Relaxed structures from a DFT study of CHCHCHCCH adsorbed on Si-terminated TaSi2(10-12)

They can include metastable forms and reference structures, such as a clean host or a free molecule. Learned potentials proposed many of the starting structures, and made any amorphous part.

A slab (C5H4Si60Ta27), relaxed in rev-vdW-DF2 with the first 45 atoms held:
96
Lattice="14.3049 0 0 -4.6427 10.6756 0 0 0 25" pbc="T T F"
Si 10.787 1.638 6
Si 6.519 2.264 6.038
Si -0.298 5.197 6
Si 9.74 5.822 6.038
Si 2.923 8.755 6
Si -1.344 9.381 6.038
Si 13.721 0.529 6.488
Si 2.636 4.087 6.488
Si 5.857 7.646 6.488
Ta 8.317 0.564 6.88
Si 4.068 1.101 6.86
Ta 11.538 4.123 6.88
Si 7.289 4.66 6.86
Ta 0.454 7.681 6.88
Si 10.509 8.218 6.86
Ta 0.257 3.004 7.31
Ta 3.478 6.563 7.31
Ta 6.698 10.121 7.31
Ta 1.67 0.107 7.74
Ta 4.891 3.665 7.74
Ta 8.112 7.224 7.74
Si 9.069 3.049 7.759
Si -2.015 6.607 7.759
Si 1.205 10.166 7.759
Si 12.182 1.921 8.132
Si 1.098 5.48 8.132
Si 4.319 9.038 8.132
Si 6.761 2.045 8.581
Si 2.493 2.671 8.62
Si 9.981 5.604 8.581
Si 5.714 6.229 8.62
Si -1.103 9.162 8.581
Si 8.935 9.788 8.62
Si 9.695 0.936 9.069
Si -1.389 4.494 9.069
Si 1.831 8.053 9.069
Si 0.042 1.508 9.442
Si 3.263 5.067 9.442
Si 6.483 8.625 9.442
Ta 4.291 0.971 9.461
Ta 7.512 4.53 9.461
Ta 10.733 8.088 9.461
Ta 10.536 3.411 9.891
Ta -0.548 6.97 9.891
Ta 2.672 10.528 9.891
Ta 11.952 0.51 10.286
Si 5.035 3.436 10.302
Ta 0.861 4.073 10.308
Si 8.286 6.999 10.307
Ta 4.089 7.631 10.296
Si -2.818 10.558 10.309
Si 8.174 2.328 10.692
Si 11.4 5.879 10.706
Si 0.318 9.435 10.698
Si 4.912 10.172 11.138
Si 2.708 2.456 11.21
Si 12.784 3.083 11.18
Si 1.693 6.649 11.188
Si 5.921 6.019 11.271
Si 9.15 9.578 11.251
Si 5.664 1.357 11.707
Si -2.213 8.486 11.72
Si 8.833 4.901 11.78
Ta 0.293 1.408 12.028
Ta 3.506 4.965 12.017
Ta 6.733 8.525 12.005
Si 10.42 1.894 12.164
Si -0.677 5.473 12.21
Si 2.5 9.057 12.221
Ta 3.315 0.246 12.385
Ta 6.514 3.78 12.412
Ta 9.776 7.349 12.384
Ta 11.127 4.465 12.844
Ta 0.045 8.025 12.835
Si 12.224 0.263 12.914
Ta 7.95 0.907 12.857
Si 4.323 7.415 12.924
Si 1.178 3.795 12.963
Si -3.72 9.784 13.245
Si 4 2.687 13.263
Si 7.438 6.348 13.257
Si 5.056 9.843 13.541
Si 12.742 2.634 13.584
Si 1.614 6.147 13.589
Si -2.216 6.851 13.604
Si 8.835 3.268 13.718
Si 0.901 10.434 13.667
C 6.709 5.113 14.436
C 7.272 3.844 14.685
C 6.846 0.586 14.812
H 5.793 5.385 14.98
H 2.532 10.352 15.349
C 6.701 2.986 15.716
C 6.567 1.627 15.794
H 6.339 3.546 16.588
H 6.217 1.264 16.77

A slab (C5H4Si60Ta27), relaxed in rev-vdW-DF2 with the first 45 atoms held:
96
Lattice="14.3049 0 0 -4.6427 10.6756 0 0 0 25" pbc="T T F"
Si 10.787 1.638 6
Si 6.519 2.264 6.038
Si -0.298 5.197 6
Si 9.74 5.822 6.038
Si 2.923 8.755 6
Si -1.344 9.381 6.038
Si 13.721 0.529 6.488
Si 2.636 4.087 6.488
Si 5.857 7.646 6.488
Ta 8.317 0.564 6.88
Si 4.068 1.101 6.86
Ta 11.538 4.123 6.88
Si 7.289 4.66 6.86
Ta 0.454 7.681 6.88
Si 10.509 8.218 6.86
Ta 0.257 3.004 7.31
Ta 3.478 6.563 7.31
Ta 6.698 10.121 7.31
Ta 1.67 0.107 7.74
Ta 4.891 3.665 7.74
Ta 8.112 7.224 7.74
Si 9.069 3.049 7.759
Si -2.015 6.607 7.759
Si 1.205 10.166 7.759
Si 12.182 1.921 8.132
Si 1.098 5.48 8.132
Si 4.319 9.038 8.132
Si 6.761 2.045 8.581
Si 2.493 2.671 8.62
Si 9.981 5.604 8.581
Si 5.714 6.229 8.62
Si -1.103 9.162 8.581
Si 8.935 9.788 8.62
Si 9.695 0.936 9.069
Si -1.389 4.494 9.069
Si 1.831 8.053 9.069
Si 0.042 1.508 9.442
Si 3.263 5.067 9.442
Si 6.483 8.625 9.442
Ta 4.291 0.971 9.461
Ta 7.512 4.53 9.461
Ta 10.733 8.088 9.461
Ta 10.536 3.411 9.891
Ta -0.548 6.97 9.891
Ta 2.672 10.528 9.891
Ta 11.935 0.514 10.304
Si 5.06 3.442 10.329
Ta 0.867 4.061 10.333
Si 8.272 7.024 10.309
Ta 4.082 7.64 10.312
Si -2.834 10.554 10.297
Si 11.417 5.888 10.691
Si 0.319 9.439 10.691
Si 8.173 2.297 10.77
Si 2.755 2.449 11.143
Si 12.778 3.063 11.167
Si 5.96 6.069 11.193
Si 1.723 6.598 11.184
Si 4.903 10.218 11.188
Si 9.141 9.584 11.26
Si 5.66 1.331 11.64
Si 8.908 4.971 11.634
Si -2.224 8.464 11.724
Ta 0.275 1.392 12.032
Ta 6.723 8.556 12.012
Ta 3.597 4.897 12.085
Si 10.376 1.971 12.183
Si -0.684 5.493 12.177
Si 2.568 9.007 12.2
Ta 3.3 0.199 12.344
Ta 6.59 3.874 12.42
Ta 9.769 7.357 12.385
Ta 11.148 4.491 12.823
Ta 0.056 7.971 12.809
Si 12.182 0.332 12.939
Si 1.203 3.771 13.027
Si 4.406 7.328 12.965
Ta 7.808 0.967 13.066
Si 7.394 6.3 13.213
Si -3.739 9.767 13.254
Si 3.255 2.479 13.503
Si 0.915 10.295 13.507
Si 12.903 2.765 13.583
Si 1.62 6.122 13.602
Si -2.208 6.859 13.618
Si 4.847 9.702 13.57
Si 8.881 3.542 13.734
C 4.762 3.626 13.904
C 6.026 2.883 14.158
H 4.568 4.338 14.724
C 8.804 2.131 14.931
C 6.323 1.882 15.078
H 9.77 1.778 15.307
C 7.664 1.503 15.441
H 5.515 1.424 15.666
H 7.762 0.718 16.197

A slab (C5H4Si60Ta27), relaxed in rev-vdW-DF2 with the first 45 atoms held:
96
Lattice="14.3049 0 0 -4.6427 10.6756 0 0 0 25" pbc="T T F"
Si 10.787 1.638 6
Si 6.519 2.264 6.038
Si -0.298 5.197 6
Si 9.74 5.822 6.038
Si 2.923 8.755 6
Si -1.344 9.381 6.038
Si 13.721 0.529 6.488
Si 2.636 4.087 6.488
Si 5.857 7.646 6.488
Ta 8.317 0.564 6.88
Si 4.068 1.101 6.86
Ta 11.538 4.123 6.88
Si 7.289 4.66 6.86
Ta 0.454 7.681 6.88
Si 10.509 8.218 6.86
Ta 0.257 3.004 7.31
Ta 3.478 6.563 7.31
Ta 6.698 10.121 7.31
Ta 1.67 0.107 7.74
Ta 4.891 3.665 7.74
Ta 8.112 7.224 7.74
Si 9.069 3.049 7.759
Si -2.015 6.607 7.759
Si 1.205 10.166 7.759
Si 12.182 1.921 8.132
Si 1.098 5.48 8.132
Si 4.319 9.038 8.132
Si 6.761 2.045 8.581
Si 2.493 2.671 8.62
Si 9.981 5.604 8.581
Si 5.714 6.229 8.62
Si -1.103 9.162 8.581
Si 8.935 9.788 8.62
Si 9.695 0.936 9.069
Si -1.389 4.494 9.069
Si 1.831 8.053 9.069
Si 0.042 1.508 9.442
Si 3.263 5.067 9.442
Si 6.483 8.625 9.442
Ta 4.291 0.971 9.461
Ta 7.512 4.53 9.461
Ta 10.733 8.088 9.461
Ta 10.536 3.411 9.891
Ta -0.548 6.97 9.891
Ta 2.672 10.528 9.891
Ta 11.951 0.513 10.304
Si 5.032 3.454 10.312
Ta 0.865 4.073 10.305
Si 8.274 6.999 10.331
Ta 4.079 7.611 10.341
Si -2.817 10.548 10.312
Si 8.179 2.326 10.692
Si 11.402 5.875 10.701
Si 0.302 9.466 10.653
Si 2.706 2.448 11.238
Si 12.78 3.083 11.182
Si 1.683 6.643 11.228
Si 4.915 10.189 11.162
Si 5.93 6.012 11.268
Si 9.146 9.554 11.252
Si 5.639 1.377 11.696
Si 8.86 4.921 11.722
Si -2.222 8.468 11.736
Ta 0.279 1.398 12.029
Ta 3.494 4.928 11.959
Si -0.717 5.475 12.138
Ta 6.711 8.515 12.052
Si 10.401 1.933 12.195
Si 2.459 9.094 12.168
Ta 3.326 0.227 12.377
Ta 6.542 3.782 12.389
Ta 9.787 7.339 12.433
Ta 7.903 0.941 12.841
Ta 11.118 4.446 12.828
Ta 0.041 8.07 12.788
Si 12.218 0.276 12.937
Si 1.13 3.823 12.948
Si 4.295 7.662 12.998
Si 4.132 2.666 13.237
Si 7.378 6.22 13.259
Si -3.739 9.786 13.251
Si 12.748 2.631 13.59
Si 8.85 3.317 13.62
Si 5.108 10.024 13.588
Si 0.992 10.501 13.618
Si 1.596 6.052 13.671
Si -2.157 6.705 13.714
C 3.327 6.656 14.384
H 3.98 5.841 14.742
C 0.583 7.121 14.861
C -0.821 7.382 14.866
C 2.895 7.563 15.505
H -1.172 8.113 15.609
C 1.569 7.772 15.723
H 3.658 8.061 16.111
H 1.227 8.425 16.534

A slab (C5H4Si60Ta27), relaxed in rev-vdW-DF2 with the first 45 atoms held:
96
Lattice="14.3049 0 0 -4.6427 10.6756 0 0 0 25" pbc="T T F"
Si 10.787 1.638 6
Si 6.519 2.264 6.038
Si -0.298 5.197 6
Si 9.74 5.822 6.038
Si 2.923 8.755 6
Si -1.344 9.381 6.038
Si 13.721 0.529 6.488
Si 2.636 4.087 6.488
Si 5.857 7.646 6.488
Ta 8.317 0.564 6.88
Si 4.068 1.101 6.86
Ta 11.538 4.123 6.88
Si 7.289 4.66 6.86
Ta 0.454 7.681 6.88
Si 10.509 8.218 6.86
Ta 0.257 3.004 7.31
Ta 3.478 6.563 7.31
Ta 6.698 10.121 7.31
Ta 1.67 0.107 7.74
Ta 4.891 3.665 7.74
Ta 8.112 7.224 7.74
Si 9.069 3.049 7.759
Si -2.015 6.607 7.759
Si 1.205 10.166 7.759
Si 12.182 1.921 8.132
Si 1.098 5.48 8.132
Si 4.319 9.038 8.132
Si 6.761 2.045 8.581
Si 2.493 2.671 8.62
Si 9.981 5.604 8.581
Si 5.714 6.229 8.62
Si -1.103 9.162 8.581
Si 8.935 9.788 8.62
Si 9.695 0.936 9.069
Si -1.389 4.494 9.069
Si 1.831 8.053 9.069
Si 0.042 1.508 9.442
Si 3.263 5.067 9.442
Si 6.483 8.625 9.442
Ta 4.291 0.971 9.461
Ta 7.512 4.53 9.461
Ta 10.733 8.088 9.461
Ta 10.536 3.411 9.891
Ta -0.548 6.97 9.891
Ta 2.672 10.528 9.891
Ta 11.949 0.513 10.292
Si 5.068 3.458 10.342
Ta 0.864 4.083 10.303
Si 8.268 6.999 10.322
Ta 4.094 7.627 10.297
Si -2.826 10.558 10.301
Si 8.168 2.328 10.711
Si 11.392 5.883 10.692
Si 0.317 9.432 10.693
Si 2.695 2.459 11.206
Si 12.786 3.086 11.159
Si 1.69 6.649 11.182
Si 4.909 10.188 11.154
Si 5.93 5.997 11.328
Si 9.141 9.566 11.25
Si 5.639 1.332 11.664
Si -2.22 8.483 11.715
Si 8.805 4.905 11.775
Ta 0.285 1.406 12.022
Ta 3.485 4.966 12.02
Ta 6.715 8.533 12.021
Si 10.433 1.895 12.137
Si -0.681 5.481 12.212
Si 2.507 9.07 12.233
Ta 3.281 0.242 12.379
Ta 9.77 7.336 12.4
Ta 6.493 3.689 12.597
Ta 11.146 4.484 12.832
Ta 0.046 8.03 12.832
Si 12.224 0.287 12.93
Ta 7.919 0.957 12.875
Si 1.143 3.819 12.949
Si 4.297 7.418 12.921
Si -3.738 9.777 13.245
Si 4.031 2.666 13.254
Si 7.45 6.368 13.333
Si 12.833 2.71 13.568
Si 9.053 3.227 13.632
Si 1.644 6.183 13.59
Si -2.205 6.894 13.619
Si 4.999 9.851 13.571
Si 0.861 10.44 13.623
C 6.601 5.113 14.414
C 6.633 2.309 14.497
H 5.591 5.538 14.578
C 6.498 0.909 14.711
C 7.088 4.443 15.629
H 6.821 0.51 15.684
C 7.077 3.089 15.669
H 7.394 5.018 16.511
H 7.348 2.549 16.586
